Relaxed structures from a DFT study of an O vacancy near the interface of orthorhombic Hf0.5Zr0.5O2(100) on amorphous SiO2

They can include metastable forms and reference structures, such as a clean host or a free molecule. Learned potentials proposed many of the starting structures, and made any amorphous part.

A periodic cell (Hf50O347Si74Zr50, charge +2), relaxed in HSE06:
521
Lattice="11.3553 11.343 0 -11.2586 11.343 0 0 0 25.8547" pbc="T T T"
O -1.54 7.93 0.028
O 7.601 9.326 0.018
O -0.185 10.259 0.049
O -0.063 21.57 0.08
O 6.141 7.406 0.157
O -6.341 7.609 0.221
O -4.007 8.789 0.208
O 2.398 10.715 0.181
O 6.767 12.392 0.221
O 2.927 17.342 0.158
O -8.838 10.934 0.337
O -4.508 12.299 0.252
O 9.344 13.221 0.291
O -2.016 13.302 0.326
O 0.4 18.123 0.274
O 0.456 6.75 0.446
O 4.911 15.454 0.416
Zr -2.22 4.111 0.953
Hf -7.778 9.243 0.995
Zr -8.87 13.14 0.965
Zr 2.425 13.233 0.984
Zr -2.16 15.473 1.01
Hf 1.142 16.346 0.982
Hf 1.05 4.901 1.172
Zr -0.022 8.608 1.238
Hf 3.582 9.479 1.247
Hf -3.227 18.751 1.192
Zr -0.032 19.879 1.221
Zr 4.722 6.206 1.303
Zr -4.467 10.545 1.316
Zr 4.684 17.165 1.303
Hf -3.066 7.349 1.382
Zr 6.863 10.695 1.366
Hf 5.936 14.115 1.38
Hf 10.501 11.944 1.468
Hf -0.829 11.969 1.457
Hf -5.283 13.945 1.54
O -4.71 6.18 1.85
O -2.521 10.767 1.777
O 4.246 12.941 1.798
O -7.057 12.979 1.826
O -0.432 3.71 1.926
O 1.869 8.509 1.888
O 8.778 10.852 1.883
O -0.364 15.055 1.875
O -4.625 17.311 1.909
O 1.874 19.82 1.862
O 2.985 5.633 2.277
O -6.019 10.113 2.442
O 7.719 14.67 2.444
O 0.895 1.08 2.489
O 1.962 3.357 2.506
O 5.261 10.157 2.466
O 0.971 12.436 2.468
O -3.592 14.624 2.538
O 2.042 14.765 2.459
O -1.479 19.296 2.53
O -2.43 5.609 2.594
O -7.171 7.927 2.634
O -1.425 7.933 2.575
O 4.247 7.87 2.575
O -2.369 16.93 2.582
O 3.206 16.94 2.643
O -0.295 10.242 2.692
O -6.131 15.445 2.701
O -0.253 21.554 2.701
O 7.367 8.746 2.775
O -4.831 12.403 2.798
O 6.471 12.42 2.794
O -3.855 8.741 2.885
O 0.71 17.561 2.896
O 0.659 6.148 3.019
O 2.981 10.739 2.974
O -8.337 10.764 3.034
O 5.312 15.412 2.998
O -1.523 1.646 3.14
O -1.471 12.966 3.133
Zr 2.369 7.328 3.571
Zr 0.283 14.205 3.649
Zr 2.455 18.696 3.602
Zr 0.198 2.822 3.705
Zr -4.27 5.113 3.66
Zr -2.052 9.7 3.73
Zr 9.247 9.694 3.72
Zr -6.752 11.816 3.67
Zr 4.636 11.899 3.674
Zr -4.169 16.455 3.698
Hf 3.392 4.085 3.903
Hf -5.678 8.596 3.966
Hf 5.666 8.632 4.001
Hf -10.09 10.875 4.002
Hf 1.229 10.894 3.999
Hf 7.984 13.163 4.042
Hf 3.454 15.453 4.03
Hf -0.994 17.675 3.991
Hf -1.061 6.314 4.064
Hf -3.293 13.137 4.101
O 5.837 6.56 4.417
O -5.487 6.546 4.452
O 1.24 8.786 4.475
O -3.216 11.094 4.538
O 8.059 11.102 4.533
O -7.729 13.395 4.466
O 3.532 13.367 4.468
O -0.926 15.605 4.529
O 1.295 20.15 4.506
O -0.984 4.259 4.565
O 2.79 5.8 4.949
O -6.245 10.342 5.049
O 0.552 12.632 5.042
O -1.705 19.437 5.045
O 0.499 1.271 5.068
O -1.757 8.104 5.064
O 5.054 10.363 5.052
O -3.974 14.893 5.083
O 7.334 14.908 5.069
O 2.786 17.183 5.107
O 1.673 3.559 5.231
O -2.858 5.83 5.234
O 3.933 8.09 5.206
O 1.714 14.911 5.238
O -2.799 17.174 5.207
O -7.366 8.093 5.251
O -0.584 10.381 5.269
O -0.566 21.719 5.274
O -5.045 12.625 5.386
O 6.214 12.65 5.354
O -4.342 8.821 5.642
O 6.989 8.833 5.609
O -6.536 15.618 5.588
O 0.192 6.554 5.717
O -8.788 11.132 5.684
O 2.494 11.108 5.675
O 4.724 15.628 5.708
O 0.217 17.887 5.697
O -2.068 13.383 5.772
O 9.214 13.373 5.764
Zr 4.571 6.334 6.225
Zr -2.224 4.085 6.331
Zr 0.064 8.636 6.284
Zr -4.458 10.878 6.32
Zr 6.848 10.918 6.309
Zr -8.95 13.167 6.302
Zr 2.345 13.163 6.299
Zr -2.147 15.441 6.32
Zr 4.608 17.703 6.288
Zr 0.112 19.968 6.278
Hf 1.331 5.134 6.638
Hf -3.208 7.437 6.612
Hf -7.67 9.69 6.625
Hf 3.642 9.687 6.614
Hf -0.889 11.978 6.64
Hf 10.404 11.979 6.641
Hf -3.143 18.78 6.597
Hf -5.417 14.239 6.661
Hf 5.883 14.244 6.681
Hf 1.395 16.502 6.657
O -4.898 6.253 7.112
O 1.912 8.59 7.111
O -4.847 17.592 7.07
O 1.96 19.932 7.124
O -0.374 4.002 7.181
O -2.63 10.854 7.181
O 8.667 10.855 7.18
O -7.136 13.125 7.198
O 4.167 13.11 7.191
O -0.322 15.349 7.179
O 0.83 1.145 7.61
O 3.111 5.696 7.579
O -1.421 7.965 7.639
O 0.881 12.48 7.6
O -1.375 19.309 7.633
O -5.914 10.247 7.664
O 5.403 10.242 7.651
O -3.643 14.789 7.715
O 7.657 14.789 7.729
O 3.18 17.026 7.678
O -2.549 5.702 7.85
O 4.265 7.99 7.831
O -0.278 10.228 7.831
O -2.496 17.05 7.825
O -0.237 21.575 7.83
O 1.975 3.416 7.937
O -7.045 7.996 7.862
O 2.024 14.757 7.937
O -4.754 12.518 7.999
O 6.555 12.519 7.98
O 0.75 6.28 8.326
O -3.799 8.601 8.307
O 7.506 8.585 8.284
O 3.065 10.835 8.349
O 0.799 17.646 8.325
O -1.539 1.78 8.417
O -8.247 10.845 8.361
O -1.483 13.118 8.418
O 5.279 15.327 8.418
O -6.04 15.352 8.374
Zr -4.377 5.232 8.93
Zr 2.496 7.435 8.853
Zr -2.087 9.748 8.899
Zr 9.208 9.75 8.893
Zr -4.324 16.575 8.903
Zr 2.548 18.787 8.885
Zr 0.174 2.897 8.966
Zr -6.519 11.989 8.977
Zr 4.784 11.993 8.972
Zr 0.228 14.238 8.964
Hf -1.098 6.428 9.186
Hf -10.094 10.843 9.155
Hf 1.226 10.829 9.158
Hf -1.05 17.773 9.181
Hf -5.611 8.719 9.303
Hf 5.692 8.72 9.277
Hf 3.424 4.02 9.357
Hf -3.328 13.28 9.356
Hf 7.973 13.282 9.364
Hf 3.463 15.391 9.362
O 1.219 8.775 9.64
O 1.266 20.134 9.642
O -5.601 6.631 9.685
O 5.708 6.627 9.655
O -0.985 4.372 9.834
O -0.936 15.715 9.825
O -3 11.291 9.969
O 8.289 11.295 9.951
O -7.726 13.321 10
O 3.578 13.325 9.987
O 0.616 1.23 10.126
O 0.682 12.57 10.104
O 2.745 5.824 10.205
O -1.703 8.168 10.226
O 5.157 10.48 10.245
O -1.65 19.512 10.214
O -6.15 10.482 10.257
O 2.776 17.185 10.251
O -2.889 5.984 10.404
O -0.586 10.387 10.365
O -3.954 15.066 10.391
O 7.351 15.066 10.415
O -2.844 17.331 10.38
O -0.552 21.735 10.355
O -7.41 8.213 10.539
O 3.893 8.206 10.51
O 1.608 3.548 10.627
O -5.059 12.809 10.638
O 6.241 12.811 10.631
O 1.653 14.898 10.631
O -4.276 8.978 10.928
O 7.038 8.983 10.899
O 0.016 6.572 11.003
O -6.581 15.659 11.026
O 4.713 15.668 11.043
O 0.061 17.913 11.002
O -2.143 2.229 11.134
O -9.043 10.867 11.114
O 2.274 10.863 11.106
O -2.096 13.573 11.135
Zr 4.46 6.417 11.418
Zr 0.133 8.678 11.447
Zr 0.187 20.025 11.435
Zr -2.266 4.294 11.506
Zr -9.092 12.905 11.536
Zr 2.221 12.908 11.521
Zr -2.217 15.638 11.488
Zr 4.5 17.762 11.453
Zr -4.565 10.98 11.694
Zr 6.744 10.98 11.681
Hf -1.267 11.771 11.669
Hf 10.055 11.779 11.666
Hf 1.226 5.272 11.844
Hf -3.071 7.577 11.839
Hf -3.017 18.928 11.817
Hf 1.269 16.622 11.867
O 6.385 6.415 12.123
Hf -5.348 14.403 12.114
Hf 5.954 14.412 12.124
O -4.924 6.401 12.151
O 1.828 8.258 12.267
Hf -7.951 9.526 12.313
Hf 3.362 9.517 12.303
O 1.876 19.605 12.272
O -0.443 4.003 12.527
O -0.407 15.345 12.539
O 0.267 1.508 12.634
O -2.85 11.148 12.592
O 8.466 11.141 12.569
O 0.322 12.845 12.597
O 3.008 5.83 12.795
O 3.045 17.181 12.829
O -1.415 8.211 12.878
O -0.342 10.351 12.943
O -1.357 19.558 12.865
O -0.264 21.693 12.917
O -2.523 5.829 12.99
O -7.792 12.342 12.966
O 3.52 12.361 12.957
O -2.479 17.183 12.957
O 4.619 7.771 13.141
O -6.134 10.411 13.084
O 5.169 10.419 13.073
O -5.181 12.629 13.142
O 6.131 12.634 13.137
O -6.687 7.761 13.175
O -3.799 15.189 13.208
O 7.509 15.181 13.228
O 1.9 3.289 13.268
O 1.93 14.643 13.278
Si 0.286 2.897 13.441
Si 0.321 14.218 13.43
Si 6.11 7.277 13.538
O -4.019 8.316 13.517
O 7.287 8.33 13.491
Si -5.196 7.263 13.567
O -6.726 14.777 13.554
O 4.574 14.794 13.564
O 0.814 5.86 13.758
Si -6.471 11.861 13.79
Si 4.836 11.87 13.781
O 0.847 17.224 13.776
Si -0.966 9.299 14.025
Si -0.895 20.651 13.999
Si -3.438 16.539 14.121
Si -3.48 5.18 14.153
O -8.585 9.882 14.17
O 2.711 9.88 14.155
Si 2.293 6.138 14.296
Si 2.323 17.496 14.326
Si 3.174 3.524 14.378
Si 3.209 14.88 14.383
O -4.803 6.053 14.613
O -4.763 17.407 14.582
O 0.322 8.733 14.799
O 0.378 20.097 14.804
O -0.222 2.726 14.913
O -0.217 13.969 14.882
O 2.915 4.911 15.149
O -2.083 9.621 15.148
O 9.242 9.65 15.102
O 2.559 7.457 15.153
Si 1.891 8.936 15.16
O 2.94 16.258 15.17
O 2.589 18.812 15.194
Si 1.94 20.303 15.186
O -6.512 12.012 15.413
O 4.795 12.023 15.404
O -2.54 16.368 15.442
O -2.595 4.994 15.487
O -8.382 13.72 15.48
O 2.917 13.72 15.47
O -10.854 11.703 16.04
O 0.451 11.619 16.067
Si -0.171 13.089 16.239
Si -0.207 1.83 16.259
O -1.803 7.362 16.435
Si -7.149 13.182 16.372
Si 4.148 13.187 16.365
O -1.699 18.735 16.415
O -6.16 14.472 16.519
O 5.13 14.483 16.53
Si -2.079 8.949 16.641
Si -1.99 20.328 16.593
Si -1.902 5.784 16.736
O 1.82 9.513 16.685
O -9.495 9.588 16.694
O -1.714 12.893 16.668
O 9.595 12.981 16.654
Si -1.808 17.145 16.674
O -0.42 16.372 16.997
O -0.504 5.054 17.108
Si 0.593 10.436 17.188
Si 0.636 21.875 17.176
O 0.621 13.987 17.321
O -3.732 14.395 17.343
O 0.567 2.7 17.381
O 7.843 9.223 17.358
O -0.814 9.634 17.407
O 7.549 14.419 17.383
O -0.763 21.055 17.38
O -3.494 9.17 17.454
Si -5.196 14.912 17.739
Si 6.077 14.924 17.765
O -7.591 12.779 17.884
O 3.686 12.772 17.865
Si -2.516 13.529 17.913
Si 8.773 13.545 17.92
O -2.598 16.925 18.044
O -2.71 5.595 18.101
Si -0.137 15.196 18.091
O -5.147 16.496 18.087
O 6.116 16.504 18.146
Si -0.214 3.87 18.191
O 0.951 11.156 18.592
O -10.417 11.331 18.553
O -1.478 14.495 18.705
O -1.562 3.146 18.763
Si 7.168 8.967 18.826
O -3.119 12.339 18.805
O 8.189 12.303 18.753
Si -4.246 8.931 18.904
Si -3.905 17.175 18.913
Si -4.003 5.824 18.998
O 7.314 7.406 19.142
O 5.576 9.227 19.124
O -5.694 14.108 19.05
O 5.565 14.102 19.056
O -5.864 9.069 19.181
O -4.023 7.393 19.301
Si -6.997 13.206 19.35
Si 4.243 13.223 19.337
O 0.77 15.743 19.28
O 0.648 4.394 19.429
O 1.355 18.302 19.709
O 1.245 6.941 19.856
O 7.974 9.909 19.867
O -3.582 9.987 19.932
O -1.218 11.027 20.049
Si -2.764 11.368 20.038
Si 8.557 11.401 20.034
Si 0.411 22.344 20.045
Si 0.36 10.902 20.07
O -6.59 11.863 20.12
O 4.658 11.903 20.14
O 10.135 11.376 20.228
O 0.592 20.762 20.17
O -3.751 16.428 20.328
O -3.862 5.058 20.407
O 3.246 8.617 20.351
O 3.296 14.04 20.387
Si 1.236 16.821 20.352
Si 1.285 5.439 20.451
O -8.226 8.787 20.474
Si 4.829 8.868 20.534
O 0.745 9.419 20.505
O -7.891 14.015 20.452
Si -6.614 8.825 20.62
Si 1.601 19.617 20.623
Si 1.737 8.203 20.748
O 2.831 5.138 20.776
O 2.686 16.475 20.947
O 0.925 11.962 21.139
O 5.538 7.572 21.2
O -10.15 11.825 21.173
O 5.116 15.685 21.241
O -6.127 7.459 21.349
O 7.939 12.114 21.322
Si 3.664 3.942 21.444
O -3.09 12.17 21.386
Si 3.596 15.26 21.443
O -6.06 15.691 21.353
O 0.233 16.871 21.628
O -6.197 9.966 21.703
O 5.045 9.992 21.686
Si -6.532 11.534 21.707
Si 4.655 11.545 21.718
Si 6.631 15.938 21.683
Si -4.523 15.996 21.667
O 0.555 5.399 21.906
O 1.121 19.275 22.138
O -3.852 14.633 22.202
O 7.281 14.572 22.229
O 1.521 7.799 22.312
O 3.215 11.743 22.377
O -5.444 12.483 22.436
Si -3.931 13.041 22.415
Si 7.225 12.982 22.44
O -7.911 11.789 22.47
Si -9.491 12.01 22.62
Si 1.651 12.049 22.561
O 5.698 12.458 22.553
Si 5.791 7.171 22.737
O -4.491 17.219 22.744
O -4.793 5.757 22.815
Si 0.504 17.934 22.822
Si -5.837 6.996 22.87
O 3.328 3.768 23.035
Si 0.861 6.51 23.05
O 3.394 14.993 23.04
O 1.393 13.501 23.221
O 1.469 2.119 23.278
O 4.342 6.854 23.368
O 6.391 8.419 23.603
O 1.085 10.951 23.634
O 4.155 17.98 23.647
O -5.133 8.193 23.731
O -10.061 10.914 23.688
O -0.858 18.033 23.677
O -0.542 6.734 23.81
O 8.055 12.725 23.813
O 1.67 17.511 23.847
O -3.227 12.809 23.857
Si 2.559 2.929 24.201
O 1.986 6.093 24.159
Si 2.538 14.196 24.163
Si 2.886 18.244 24.64
Si 3.473 6.491 24.662
O 3.311 13.068 25.013
O -7.814 13.239 25.065
O 2.745 19.783 25.13
Si -5.411 8.628 25.234
Si 6.234 8.778 25.156
Si 1.045 11.09 25.225
Si -0.977 6.401 25.344
Si -10.188 11.067 25.273
Si 7.949 13.224 25.314
Si -1.071 17.726 25.264
Si -3.418 13.244 25.36
O 4.164 5.273 25.505
O 1.914 14.93 25.534
O 1.9 3.621 25.605
O -0.577 4.765 25.628
O -0.577 16.111 25.59
O -6.07 10.047 25.661
O 7.468 14.731 25.678
O 0.59 1.198 25.802
O -2.599 5.877 25.808
O 3.524 7.645 25.834
O 5.193 9.869 25.759
O 0.63 12.546 25.826
O -4.052 14.691 25.803
O -2.636 17.155 25.784
O -1.61 19.239 25.841
